Relaxed surfaces of HgGa4SAs4 (Cm)

Miller indices refer to the conventional cell with roughly a = 13.4 Å, b = 4.0 Å, c = 9.9 Å, beta = 119.5°. A slab's termination, or an adsorbate's site, needn't be the most stable one. Unless it was free, the lattice is the bulk crystal's, which may come from another functional.

A (010) slab (24 As, 24 Ga, 6 Hg and 6 S atoms), relaxed in r2SCAN+rVV10:
60
Lattice="9.8768 0 0 3.3774 11.657 0 0 0 24.1472" pbc="T T F"
As 2.758 0.046 6.744
As 8.928 2.68 6.781
As 2.617 6.996 6.824
As 9.208 9.315 6.856
S 5.526 4.42 6.971
Hg 0.282 0.465 7.235
Ga 10.176 7.207 7.538
Ga 6.887 9.576 7.519
Ga 6.71 2.557 7.601
Ga 3.378 4.846 7.611
Ga 3.309 0.978 8.932
Ga 9.784 3.398 8.967
Hg 6.625 5.906 8.954
Ga 3.199 8.112 8.954
Ga 9.929 10.312 8.982
S 12.243 10.279 9.011
As 2.392 3.274 9.121
As 9.165 5.732 9.137
As 5.634 8.243 9.093
As 5.756 1.014 9.16
As 8.912 2.405 11.042
S 5.559 4.39 11.04
As 2.524 6.883 10.997
As 9.078 9.199 11.029
As 5.914 11.582 11.012
Hg 9.844 0.009 11.103
Ga 3.227 4.5 11.11
Ga 9.944 6.9 11.146
Ga 6.606 9.269 11.116
Ga 6.495 2.244 11.157
Ga 3.317 1.071 13.001
Ga 9.856 3.441 13.031
Hg 6.594 5.838 13.044
Ga 3.245 8.073 12.99
Ga 9.854 10.328 13.038
As 2.451 3.371 13.118
As 9.163 5.754 13.136
As 5.662 8.234 13.105
S 12.187 10.219 13.107
As 5.774 1.055 13.151
As 2.507 6.842 14.988
As 9.019 9.103 15.026
As 5.915 11.56 15.01
As 8.883 2.415 15.055
S 5.616 4.451 15.136
Hg 9.875 0.077 15.193
Ga 6.449 2.283 15.193
Ga 3.302 4.483 15.165
Ga 9.936 6.807 15.215
Ga 6.535 9.226 15.18
Ga 3.46 8.386 16.546
Ga 10.005 10.675 16.536
Ga 3.549 1.379 16.609
Ga 10.136 3.747 16.628
Hg 6.909 6.293 16.912
S 12.153 10.249 17.176
As 5.867 1.168 17.323
As 2.581 3.486 17.291
As 9.385 5.874 17.403
As 5.679 8.509 17.366

A (30-2) slab (24 As, 24 Ga, 6 Hg and 6 S atoms), relaxed in r2SCAN+rVV10 with the first 20 atoms held:
60
Lattice="4.0029 0 0 0 28.6384 0 0 0 24.4694" pbc="T T F"
As 0 21.411 11.09
Hg 2.001 2.749 11.233
S 0 4.556 11.236
Ga 2.001 14.353 11.229
Ga 2.001 8.571 11.345
As 0 15.751 11.34
Ga 2.001 20.029 11.258
Ga 2.001 25.857 11.284
As 0 27.264 11.305
As 0 9.949 11.369
As 2.001 12.817 13.1
Ga 0 5.759 13.239
Hg 0 22.794 13.243
S 2.001 24.601 13.247
Ga 0 11.435 13.268
Ga 0 17.264 13.294
As 2.001 18.67 13.315
As 2.001 1.355 13.379
As 2.001 7.158 13.351
Ga 0 28.616 13.355
As 0 10.037 6.676
As 0 27.248 7.022
As 0 15.877 7.098
S 0 21.942 7.122
As 0 4.494 7.202
Ga 2.001 8.932 7.52
Hg 2.001 20.457 7.726
Ga 2.001 26.098 7.723
Ga 2.001 3.284 7.795
Ga 2.001 14.745 7.816
As 2.001 1.291 9.082
Hg 0 11.073 9.059
Ga 0 28.53 9.146
Ga 0 5.831 9.24
Ga 0 17.11 9.249
Ga 0 22.938 9.177
As 2.001 7.237 9.298
S 2.001 13.041 9.303
As 2.001 18.51 9.334
As 2.001 24.326 9.373
As 0 4.184 15.132
S 0 15.889 15.174
Ga 2.001 8.681 15.347
As 0 10.101 15.317
Ga 2.001 25.788 15.3
As 0 27.18 15.315
Ga 2.001 2.786 15.367
Hg 2.001 13.932 15.413
Ga 2.001 19.95 15.444
As 0 21.345 15.411
Hg 0 6.135 16.733
Ga 0 17.519 16.741
Ga 0 23.285 16.769
Ga 0 0.412 16.865
Ga 0 11.832 17.058
S 2.001 7.595 17.358
As 2.001 24.49 17.363
As 2.001 1.595 17.541
As 2.001 18.61 17.528
As 2.001 12.98 17.831

A (30-2) slab (36 As, 36 Ga, 9 Hg and 9 S atoms), relaxed in r2SCAN+rVV10 with the first 30 atoms held:
90
Lattice="4.0029 0 0 0 28.6384 0 0 0 30.4998" pbc="T T F"
As 2.001 12.817 13.1
Ga 0 5.759 13.239
Hg 0 22.794 13.243
S 2.001 24.601 13.247
Ga 0 11.435 13.268
Ga 0 17.264 13.294
As 2.001 18.67 13.315
As 2.001 1.355 13.379
As 2.001 7.158 13.351
Ga 0 28.616 13.355
As 0 4.224 15.111
Ga 2.001 25.804 15.249
Ga 2.001 2.842 15.278
Ga 2.001 8.67 15.304
As 0 10.077 15.325
Hg 2.001 14.201 15.253
S 0 16.007 15.257
Ga 2.001 20.022 15.365
As 0 21.4 15.389
As 0 27.203 15.361
As 2.001 24.269 17.121
Ga 0 0.077 17.314
As 2.001 1.483 17.336
Hg 0 5.607 17.263
S 2.001 7.413 17.267
Ga 0 17.21 17.259
Ga 0 22.887 17.288
Ga 0 11.429 17.375
As 2.001 12.806 17.399
As 2.001 18.609 17.371
As 0 10.051 6.682
As 0 27.234 7.014
As 0 15.87 7.076
S 0 21.98 7.121
As 0 4.531 7.196
Ga 2.001 8.956 7.533
Hg 2.001 20.499 7.723
Ga 2.001 26.096 7.744
Ga 2.001 3.321 7.785
Ga 2.001 14.744 7.804
As 2.001 1.316 9.059
Hg 0 11.105 9.057
Ga 0 28.555 9.105
Ga 0 5.862 9.241
Ga 0 17.129 9.207
Ga 0 22.955 9.191
As 2.001 7.265 9.315
S 2.001 13.049 9.298
As 2.001 18.525 9.304
As 2.001 24.342 9.41
As 0 21.41 11.085
Hg 2.001 2.749 11.224
S 0 4.579 11.224
Ga 2.001 14.348 11.246
As 0 15.777 11.303
Ga 2.001 20.01 11.25
Ga 2.001 25.887 11.326
As 0 27.292 11.27
Ga 2.001 8.59 11.372
As 0 9.963 11.366
As 0 15.686 19.142
Ga 2.001 2.891 19.336
Ga 2.001 8.615 19.271
Ga 2.001 14.305 19.268
Ga 2.001 20.11 19.302
Hg 2.001 25.64 19.291
S 0 27.463 19.305
As 0 4.276 19.435
As 0 10.038 19.4
As 0 21.535 19.357
As 2.001 7.07 21.185
S 2.001 18.746 21.195
Ga 0 0.056 21.329
As 2.001 1.449 21.311
As 2.001 12.989 21.339
Ga 0 5.677 21.44
Ga 0 11.573 21.389
Hg 0 16.819 21.452
Ga 0 22.807 21.487
As 2.001 24.206 21.465
Hg 2.001 9.039 22.767
Ga 2.001 20.373 22.77
Ga 2.001 26.173 22.79
Ga 2.001 3.29 22.891
Ga 2.001 14.709 23.084
S 0 10.49 23.402
As 0 27.38 23.382
As 0 4.463 23.595
As 0 21.456 23.565
As 0 15.855 23.861

A (010) slab (36 As, 36 Ga, 9 Hg and 9 S atoms), relaxed in r2SCAN+rVV10 with the first 30 atoms held:
90
Lattice="9.8768 0 0 3.3774 11.657 0 0 0 30.1516" pbc="T T F"
Ga 3.371 1.133 13.074
As 5.824 1.119 13.074
As 2.487 3.424 13.074
Ga 9.9 3.513 13.074
As 9.218 5.826 13.074
Hg 6.66 5.938 13.074
Ga 3.296 8.151 13.074
As 5.711 8.314 13.074
S 12.242 10.294 13.074
Ga 9.914 10.41 13.074
Hg 0.033 0.109 15.076
Ga 6.546 2.322 15.076
As 8.961 2.485 15.076
S 5.614 4.465 15.076
Ga 3.287 4.582 15.076
As 2.575 6.947 15.076
Ga 9.998 6.962 15.076
Ga 6.65 9.342 15.076
As 9.114 9.253 15.076
As 5.968 11.655 15.076
Ga 3.371 1.133 17.077
As 5.824 1.119 17.077
As 2.487 3.424 17.077
Ga 9.9 3.513 17.077
As 9.218 5.826 17.077
Hg 6.66 5.938 17.077
Ga 3.296 8.151 17.077
As 5.711 8.314 17.077
S 12.242 10.294 17.077
Ga 9.914 10.41 17.077
As 2.804 0.134 6.764
As 8.992 2.76 6.786
As 2.688 7.089 6.843
As 9.267 9.403 6.859
S 5.579 4.501 6.958
Hg 0.323 0.532 7.243
Ga 10.238 7.294 7.524
Ga 6.943 9.659 7.513
Ga 6.765 2.636 7.578
Ga 3.434 4.926 7.605
Hg 6.675 5.976 8.948
Ga 3.355 1.055 8.96
Ga 9.838 3.475 8.977
Ga 3.258 8.189 8.986
Ga 9.979 10.39 8.995
S 12.294 10.356 9.009
As 5.807 1.095 9.133
As 2.446 3.357 9.115
As 9.219 5.812 9.107
As 5.694 8.321 9.081
As 2.597 0.01 11.05
S 5.615 4.482 11.041
As 2.588 6.973 11.043
As 9.137 9.285 11.05
Hg 0.03 0.097 11.067
Ga 6.554 2.338 11.108
As 8.969 2.493 11.057
Ga 3.283 4.589 11.091
Ga 10.004 6.989 11.102
Ga 6.666 9.352 11.092
Ga 6.554 2.338 19.043
Ga 10.004 6.989 19.049
As 2.597 0.01 19.102
Hg 0.03 0.097 19.085
As 8.969 2.493 19.094
S 5.615 4.482 19.111
Ga 3.283 4.589 19.06
As 2.588 6.973 19.109
As 9.137 9.285 19.102
Ga 6.666 9.352 19.06
As 5.807 1.095 21.019
As 2.446 3.357 21.036
As 9.219 5.812 21.045
As 5.694 8.321 21.07
S 12.294 10.356 21.142
Ga 3.355 1.055 21.192
Ga 9.838 3.475 21.174
Hg 6.675 5.976 21.203
Ga 3.258 8.189 21.165
Ga 9.979 10.39 21.157
Ga 3.434 4.926 22.546
Ga 6.765 2.636 22.574
Ga 10.238 7.294 22.627
Ga 6.943 9.659 22.639
Hg 0.323 0.532 22.909
S 5.579 4.501 23.193
As 2.688 7.089 23.309
As 9.267 9.403 23.293
As 2.804 0.134 23.388
As 8.992 2.76 23.366
